Relaxed structures from a DFT study of randomly placed Si vacancies in WSi2 (I4/mmm); 3.2 per 100 lattice sites, or 5% of the Si sites

They can include metastable forms, forms that only their symmetry keeps from distorting, and reference structures, such as a clean host or a free molecule. Many lattices were held, and may come from another functional. Learned potentials proposed many of the starting structures, and made any amorphous part.

A periodic cell (120 Si and 63 W atoms), relaxed in PBEsol with the lattice free:
183
Lattice="-11.1187 4.7664 3.9381 6.355 9.5336 7.8792 1.5874 7.9429 -11.8155" pbc="T T T"
W 1.583 7.941 -11.802
Si 1.593 7.945 -9.181
W -3.176 9.532 -7.959
W -0.003 6.363 -7.867
W 0.014 9.538 -7.877
W -6.346 12.699 -7.858
W -0.004 12.716 -7.867
Si 1.582 7.96 -6.565
Si -7.926 11.114 -6.559
Si 1.584 11.126 -6.559
Si -1.596 14.298 -6.556
Si -1.699 8.048 -6.518
Si -4.665 11.025 -6.522
Si -1.692 11.021 -6.521
Si -0.015 6.358 -5.258
Si 3.182 9.551 -5.252
Si -6.335 12.716 -5.256
Si 0.001 12.715 -5.259
Si 3.275 12.809 -5.297
Si 3.285 15.819 -5.291
Si 6.241 15.804 -5.294
Si -3.178 6.405 -5.231
Si -6.296 9.529 -5.229
Si -0.066 9.531 -5.234
Si -3.183 12.67 -5.242
W 1.585 7.943 -3.951
W -1.582 4.755 -3.948
W 1.582 4.757 -3.947
W -4.8 7.911 -3.911
W -1.567 7.899 -3.908
W -7.946 11.117 -3.933
W 1.594 11.13 -3.95
W 4.765 11.121 -3.938
W -4.798 11.154 -3.905
W -1.558 11.164 -3.911
W -7.928 14.301 -3.941
W -4.761 14.298 -3.932
W -1.602 14.322 -3.939
W 1.573 14.3 -3.934
W -4.751 17.493 -3.891
W -1.581 17.484 -3.927
W 4.764 14.301 -3.848
Si -3.179 9.523 -2.748
Si -6.354 15.947 -2.653
Si -0.017 3.168 -2.622
Si -3.271 6.255 -2.586
Si -0.024 6.353 -2.628
Si -9.532 9.525 -2.629
Si -6.344 9.513 -2.613
Si -0.001 9.537 -2.636
Si 3.174 9.533 -2.635
Si -6.343 12.704 -2.627
Si -3.178 12.712 -2.621
Si -0.013 12.708 -2.633
Si 3.166 12.704 -2.639
Si -3.189 15.907 -2.636
Si 0.002 15.892 -2.632
Si 3.165 15.903 -2.638
Si 6.359 15.897 -2.632
Si -1.641 4.766 -1.297
Si 1.587 4.763 -1.31
Si -7.946 7.912 -1.32
Si -4.759 7.887 -1.301
Si -1.607 7.947 -1.325
Si 1.584 7.926 -1.308
Si -7.942 11.119 -1.306
Si -4.754 11.107 -1.31
Si -1.6 11.11 -1.315
Si 1.584 11.125 -1.306
Si 4.782 11.124 -1.304
Si -4.77 14.318 -1.309
Si -1.582 14.304 -1.298
Si 1.591 14.3 -1.303
Si 4.766 14.297 -1.299
Si -1.599 17.484 -1.305
Si 1.582 17.473 -1.303
Si 4.773 17.471 -1.302
Si -4.853 17.567 -1.344
Si -1.6 20.649 -1.306
W 3.177 9.531 -0.091
W -3.138 3.148 0.027
W 0.003 3.181 -0.001
W -6.404 6.373 0.02
W -3.14 6.384 0.03
W 0.007 6.352 -0.003
W 3.139 6.383 -0.026
W -6.358 9.533 0.013
W -3.176 9.536 -0.019
W -0.003 9.528 -0.006
W -6.358 12.711 -0.014
W -3.174 12.713 0.015
W 0.01 12.702 -0.007
W 3.181 12.706 -0.005
W -3.178 15.899 -0.001
W 0.003 15.898 0.001
W 3.178 15.884 -0.003
W -3.171 19.066 0.021
W -0.005 19.062 0.006
Si -4.772 4.761 1.176
Si -1.595 1.601 1.308
Si -7.944 4.758 1.307
Si -1.584 4.768 1.31
Si 1.671 4.792 1.309
Si -7.922 7.943 1.318
Si -4.779 7.946 1.314
Si -1.582 7.941 1.306
Si 1.687 11.024 1.348
Si -7.933 11.112 1.319
Si -4.765 11.121 1.329
Si -1.585 11.125 1.319
Si -4.757 14.287 1.314
Si -1.596 14.292 1.315
Si 1.602 14.3 1.314
Si 4.751 14.294 1.317
Si -4.759 17.469 1.308
Si -1.57 17.483 1.318
Si 1.704 8.024 1.359
Si 4.676 11.003 1.366
Si 1.697 17.578 1.362
Si -6.349 3.196 2.623
Si -3.181 3.2 2.625
Si 0.021 3.194 2.625
Si -9.52 6.35 2.636
Si -6.34 6.344 2.621
Si -3.187 6.356 2.62
Si 0.02 6.358 2.615
Si -3.175 9.543 2.632
Si 0.06 9.532 2.638
Si 3.186 12.645 2.645
Si -6.343 12.699 2.63
Si -0.001 12.699 2.616
Si 6.353 12.681 2.618
Si -3.172 15.891 2.629
Si -0.001 15.889 2.628
Si -3.183 19.063 2.644
Si 3.21 6.384 2.695
Si -6.345 9.541 2.756
Si -3.178 12.694 2.755
W 1.551 4.733 3.906
W -4.763 4.773 3.928
W -7.974 7.913 3.91
W -4.718 7.911 3.919
W -1.573 7.947 3.939
W 1.562 7.935 3.94
W -4.768 11.128 3.912
W -1.535 11.086 3.919
W -4.79 14.336 3.903
W -1.558 14.324 3.907
W 1.592 14.288 3.853
W -1.586 17.473 3.947
W 1.565 11.148 3.961
W 4.801 11.149 3.972
W -4.762 17.471 3.95
Si 3.173 9.498 5.138
Si -6.343 6.407 5.243
Si 0.064 6.363 5.242
Si -3.22 9.586 5.227
Si -6.357 12.684 5.237
Si -9.526 6.359 5.254
Si 0.021 9.54 5.272
Si 0.025 12.763 5.271
Si 3.089 12.789 5.294
Si -3.175 15.802 5.25
Si 0.098 15.785 5.309
Si -7.853 8.04 6.523
Si -4.865 8.072 6.519
Si -4.749 11.15 6.508
Si -1.693 11.22 6.506
Si -4.774 14.224 6.536
Si -1.609 14.219 6.547
Si -1.594 7.962 6.554
Si 4.742 11.103 6.554
Si 1.587 11.17 6.569
W -0.004 9.525 7.872
W 3.178 9.537 7.874
W -6.323 12.715 7.865
W -0.034 12.677 7.9
W -3.188 15.878 7.886
W -3.203 12.704 7.959
Si -4.819 11.131 9.185
Si -1.571 11.124 9.177
Si 1.589 11.127 9.176
Si -4.789 14.288 9.199

A periodic cell (120 Si and 63 W atoms), relaxed in PBEsol with the lattice free:
183
Lattice="-11.1216 4.7718 3.9415 6.3465 9.5334 7.8705 -1.5861 7.951 -11.8141" pbc="T T T"
W -1.593 7.961 -11.795
Si -1.586 7.964 -9.175
W -3.18 9.549 -7.876
W -6.33 9.601 -7.85
W 0.005 9.564 -7.874
W -3.189 12.71 -7.88
W -0.009 12.732 -7.86
W -9.523 12.736 -7.774
Si -4.777 7.962 -6.567
Si -1.573 7.951 -6.56
Si -7.938 11.137 -6.555
Si -4.774 11.145 -6.56
Si -1.597 11.15 -6.564
Si -11.114 11.133 -6.549
Si -6.365 9.539 -5.251
Si -0.008 12.735 -5.252
Si -6.353 12.758 -5.252
Si -3.175 6.359 -5.248
Si -9.52 9.538 -5.245
Si -3.172 9.54 -5.245
Si 0.001 9.545 -5.25
Si -9.517 12.75 -5.235
Si -3.187 12.784 -5.232
Si -0.057 15.899 -5.229
Si 3.189 15.908 -5.242
Si 0.002 6.356 -5.115
W -1.62 4.719 -3.971
W -7.944 7.958 -3.954
W -1.624 7.987 -3.972
W -4.768 7.95 -3.936
W -11.124 11.136 -3.913
W -7.932 11.139 -3.929
W -4.759 11.134 -3.933
W -1.591 11.136 -3.938
W 1.579 11.14 -3.932
W -7.94 14.327 -3.922
W -4.796 14.297 -3.904
W -1.563 14.273 -3.908
W 1.581 14.329 -3.929
W -4.782 17.52 -3.903
W -7.906 17.519 -3.848
Si -3.145 15.934 -2.69
Si 0.013 3.219 -2.638
Si -6.362 6.346 -2.625
Si -3.127 6.353 -2.644
Si -9.543 9.546 -2.623
Si -6.354 9.536 -2.626
Si -3.17 9.531 -2.618
Si 0 9.479 -2.641
Si -9.541 12.719 -2.618
Si -6.347 12.736 -2.627
Si -3.175 12.736 -2.614
Si -0.018 12.739 -2.624
Si 3.173 12.724 -2.628
Si -9.524 15.914 -2.633
Si -6.33 15.909 -2.61
Si 3.157 15.907 -2.622
Si -0.121 15.999 -2.585
Si -0.14 18.977 -2.583
Si -6.316 19.097 -2.592
Si -3.137 19.094 -2.6
Si -1.493 4.856 -1.36
Si -1.483 7.83 -1.36
Si 1.5 7.829 -1.363
Si -4.773 4.759 -1.327
Si -11.11 7.926 -1.317
Si -7.959 7.939 -1.324
Si -4.766 7.925 -1.312
Si -7.95 11.126 -1.308
Si -4.767 11.125 -1.302
Si -1.587 11.115 -1.309
Si 1.577 11.11 -1.317
Si -7.95 14.31 -1.303
Si -4.763 14.319 -1.309
Si 1.569 14.318 -1.316
Si -1.604 14.378 -1.301
Si -7.946 17.504 -1.298
Si -4.687 17.5 -1.291
Si 1.514 17.497 -1.303
W -3.187 3.173 -0.008
W -0.002 3.163 0
W -3.19 6.34 -0.009
W -9.57 6.382 -0.029
W -6.341 6.376 -0.043
W -9.502 9.499 -0.034
W -6.358 9.534 0.003
W -3.177 9.519 -0.022
W 0.004 9.535 -0.009
W 3.166 9.52 -0.01
W -6.352 12.711 -0.006
W -3.177 12.705 0.012
W -0.002 12.707 -0.009
W 3.168 12.707 -0.006
W -9.498 12.756 -0.031
W -6.368 15.902 0.013
W -3.217 15.864 0.013
W 0.024 15.87 0.027
W 3.169 15.905 -0.009
W -6.364 19.09 0.021
W -3.216 19.115 0.039
W 0.001 6.339 0.076
Si -1.599 17.492 1.179
Si -1.614 1.592 1.313
Si -4.848 4.752 1.293
Si -1.6 4.757 1.3
Si 1.651 4.766 1.297
Si -7.943 7.898 1.305
Si -4.796 7.938 1.317
Si -1.6 7.938 1.297
Si 1.601 7.932 1.309
Si -7.993 11.109 1.302
Si -4.766 11.116 1.324
Si -1.603 11.127 1.311
Si 1.588 11.114 1.302
Si -7.948 14.295 1.317
Si -4.75 14.299 1.317
Si -1.606 14.297 1.317
Si 1.571 14.313 1.303
Si 4.771 14.313 1.313
Si -4.766 17.49 1.312
Si -6.428 3.207 2.621
Si -3.207 3.188 2.615
Si 0.007 3.193 2.627
Si -9.437 6.288 2.588
Si -6.451 6.267 2.583
Si -3.208 6.347 2.618
Si 0.012 6.347 2.632
Si -3.197 9.535 2.618
Si -0.002 9.534 2.621
Si 3.19 9.511 2.617
Si -9.612 9.605 2.582
Si -6.36 12.692 2.624
Si -0.008 12.708 2.624
Si 3.178 12.709 2.623
Si -6.354 15.883 2.629
Si -3.175 15.898 2.617
Si -0.029 15.895 2.619
Si -6.363 19.079 2.637
Si -6.364 9.532 2.732
Si -3.192 12.697 2.754
W -1.598 7.941 3.847
W -7.982 7.939 3.908
W -4.754 7.9 3.898
W 1.608 7.938 3.926
W -4.766 11.103 3.908
W -1.557 11.084 3.894
W 1.593 11.116 3.925
W 4.764 11.094 3.929
W -7.969 11.155 3.912
W -4.809 14.33 3.906
W -1.564 14.328 3.917
W 1.586 14.296 3.924
W -4.778 17.484 3.935
W -4.76 4.787 3.95
Si -6.342 6.447 5.245
Si -3.19 9.535 5.233
Si -6.303 12.653 5.221
Si -0.095 12.698 5.237
Si 3.174 12.704 5.247
Si -3.178 15.813 5.236
Si -6.354 15.874 5.248
Si -9.526 6.384 5.262
Si 3.163 6.37 5.251
Si -3.089 6.475 5.301
Si -0.11 6.468 5.292
Si -0.096 9.442 5.277
Si 3.154 9.53 5.252
Si -4.75 8.025 6.549
Si -7.837 8.069 6.534
Si -7.832 11.044 6.524
Si -1.663 11.106 6.526
Si -4.706 11.173 6.517
Si -4.691 14.203 6.516
Si 1.545 11.127 6.552
Si 4.774 11.13 6.554
Si -1.638 14.261 6.631
W -0.039 9.557 7.807
W 0.002 12.683 7.836
W 3.167 9.542 7.868
W -6.354 12.716 7.89
W -3.18 12.687 7.937
Si -4.716 14.308 9.172
Si -3.082 12.821 10.468

A periodic cell (120 Si and 63 W atoms), relaxed in PBEsol with the lattice free:
183
Lattice="-4.7636 -4.7641 11.812 -9.538 9.5406 0.0007 -6.3489 -9.5314 -7.8749" pbc="T T T"
Si -7.927 -7.93 -6.556
Si -11.221 -4.657 -6.522
Si -14.187 -1.668 -6.525
Si -9.537 -6.345 -5.255
Si -15.879 0.007 -5.257
Si -9.577 -3.171 -5.237
Si -12.702 -0.032 -5.246
Si -6.352 -6.353 -5.114
W -7.981 -7.975 -3.967
W -7.969 -4.727 -3.962
W -4.729 -4.734 -3.963
W -7.969 -1.616 -3.959
W -14.262 1.569 -3.962
W -11.087 -4.798 -3.906
W -14.334 -1.547 -3.912
W -11.082 -1.55 -3.904
W -11.115 1.602 -3.944
Si -12.709 -3.17 -2.756
Si -9.523 -9.521 -2.616
Si -12.725 -6.353 -2.612
Si -9.486 -6.34 -2.634
Si -15.888 -3.177 -2.626
Si -9.524 -3.172 -2.605
Si -6.355 -3.174 -2.644
Si -3.189 -3.176 -2.61
Si -12.709 0.008 -2.621
Si -9.482 -0.001 -2.638
Si -15.879 0.051 -2.641
Si -12.76 3.185 -2.641
Si -9.514 3.182 -2.625
Si -7.842 -7.842 -1.355
Si -4.871 -4.854 -1.363
Si -7.839 -4.849 -1.356
Si -7.844 -1.502 -1.354
Si -4.872 -1.503 -1.358
Si -7.856 1.501 -1.351
Si -4.864 1.502 -1.351
Si -14.392 1.689 -1.354
Si -11.118 -7.938 -1.306
Si -14.288 -4.772 -1.321
Si -11.122 -4.755 -1.32
Si -17.468 -1.563 -1.304
Si -14.286 -1.582 -1.32
Si -11.119 -1.587 -1.32
Si -1.597 -1.582 -1.312
Si -11.119 1.593 -1.315
Si -11.133 4.767 -1.312
Si -7.935 4.765 -1.316
W -15.889 -3.175 -0.081
W -12.688 -9.531 0.012
W -9.515 -9.528 0.001
W -12.716 -6.353 0.004
W -9.54 -6.353 0.009
W -15.86 -6.337 0.016
W -12.702 -3.177 -0.019
W -9.514 -3.178 -0.005
W -6.349 -3.178 0.01
W -3.19 -3.177 -0.008
W -15.891 0.01 0.002
W -12.725 0.007 -0.005
W -9.538 0.005 0.014
W -3.172 -0.001 0.004
W -12.705 3.189 -0.004
W -9.52 3.186 -0.007
W -6.359 3.179 0.005
W -3.193 3.175 0.002
W -9.549 6.364 -0.004
W -9.539 9.536 -0.002
W -6.352 -6.354 0.084
W -6.351 0.003 0.08
Si -11.101 -11.121 1.316
Si -7.939 -7.956 1.309
Si -14.295 -7.924 1.318
Si -11.118 -7.936 1.309
Si -11.131 -4.751 1.304
Si -7.948 -4.756 1.302
Si -4.754 -4.762 1.3
Si -14.385 -4.684 1.346
Si -14.384 -1.678 1.345
Si -11.123 -1.58 1.304
Si -7.961 -1.58 1.31
Si -4.764 -1.592 1.301
Si -1.579 -1.597 1.305
Si -14.294 1.583 1.304
Si -11.114 1.588 1.313
Si -7.958 1.597 1.312
Si -4.77 1.609 1.307
Si -11.111 4.774 1.301
Si -7.845 4.874 1.348
Si -17.387 -4.675 1.354
Si -17.377 -1.678 1.355
Si -12.714 -9.531 2.636
Si -9.52 -9.537 2.626
Si -6.349 -6.354 2.634
Si -15.886 -6.294 2.643
Si -12.718 -6.34 2.627
Si -9.528 -6.349 2.633
Si -19.006 -3.168 2.647
Si -12.764 -3.163 2.641
Si -9.532 -3.165 2.63
Si -6.356 -3.172 2.634
Si -3.175 -3.178 2.628
Si -15.881 -0.044 2.64
Si -12.72 -0.001 2.611
Si -6.362 0.002 2.633
Si -3.175 0.01 2.627
Si -12.703 3.173 2.634
Si -9.527 3.197 2.611
Si -6.37 3.226 2.642
Si -9.476 6.362 2.636
Si -9.52 -0.009 2.735
W -11.13 1.607 3.842
W -11.123 -11.121 3.948
W -14.283 -7.941 3.936
W -11.116 -7.936 3.927
W -7.939 -7.939 3.941
W -11.114 -4.753 3.947
W -7.941 -4.768 3.939
W -4.753 -4.768 3.945
W -11.148 -1.601 3.901
W -7.904 -1.624 3.917
W -4.754 -1.584 3.945
W -1.596 -1.593 3.934
W -14.312 1.599 3.936
W -7.929 1.621 3.918
W -4.778 1.59 3.947
W -11.129 4.79 3.925
W -17.503 -4.777 3.964
W -14.267 -4.794 3.965
W -17.504 -1.542 3.965
W -14.253 -1.535 3.969
W -7.992 4.728 3.969
Si -15.88 -3.176 5.115
Si -6.42 0.01 5.248
Si -9.532 -9.551 5.255
Si -12.712 -9.536 5.256
Si -15.974 -6.439 5.288
Si -6.339 -6.358 5.251
Si -12.715 -6.332 5.262
Si -9.545 -6.336 5.254
Si -19.064 -3.168 5.261
Si -12.691 -3.165 5.266
Si -6.358 -3.169 5.257
Si -3.163 -3.184 5.255
Si -9.551 -3.116 5.25
Si -15.874 0.009 5.252
Si -12.607 0.069 5.263
Si -12.61 3.095 5.288
Si -9.599 3.09 5.266
Si -14.312 -4.748 6.544
Si -14.28 -1.592 6.546
Si -11.047 -1.467 6.541
Si -8.047 -1.502 6.528
Si -8.066 1.515 6.547
Si -11.12 -7.94 6.562
Si -7.946 -7.941 6.566
Si -7.948 -4.753 6.56
Si -4.756 -4.768 6.562
Si -17.456 -1.591 6.555
Si -4.774 -1.579 6.567
Si -14.229 1.599 6.577
Si -11.121 4.71 6.578
Si -11.118 -4.754 6.692
W -9.498 -6.383 7.847
W -12.732 -3.138 7.843
W -6.352 -6.352 7.877
W -9.497 -3.155 7.85
W -6.355 -3.17 7.875
W -3.184 -3.165 7.872
W -15.876 0.013 7.881
W -12.724 -0.013 7.895
W -12.743 3.237 7.902
W -9.528 0.003 7.969
Si -11.133 1.62 9.086
Si -7.999 -4.763 9.174
Si -4.749 -4.757 9.19
Si -11.123 -1.64 9.171
Si -7.96 -1.58 9.186
Si -14.284 1.602 9.185
Si -6.368 -3.175 10.51
Si -9.54 -0.006 10.494
Si -12.699 3.19 10.493
W -11.122 1.595 11.71
